Relaxed crystal structures

CsRb2Ho(PO4)2 (P-3m1), relaxed in r2SCAN:
{"group": "P-3m1", "cell": {"a": 5.69, "c": 8.216}, "sites": [["Cs", "1a", 0, 0, 0], ["Rb", "2d", "1/3", "2/3", 0.2433], ["Ho", "1b", 0, 0, 0.5], ["P", "2d", "1/3", "2/3", 0.7204], ["O", "2d", "1/3", "2/3", 0.905], ["O", "6i", 0.1855, 0.8145, 0.6555]]}

RbK2Ho(PO4)2 (P-3m1), relaxed in r2SCAN:
{"group": "P-3m1", "cell": {"a": 5.637, "c": 7.73}, "sites": [["Rb", "1a", 0, 0, 0], ["K", "2d", "1/3", "2/3", 0.2676], ["Ho", "1b", 0, 0, 0.5], ["P", "2d", "1/3", "2/3", 0.7396], ["O", "2d", "1/3", "2/3", 0.9342], ["O", "6i", 0.1848, 0.8152, 0.6674]]}
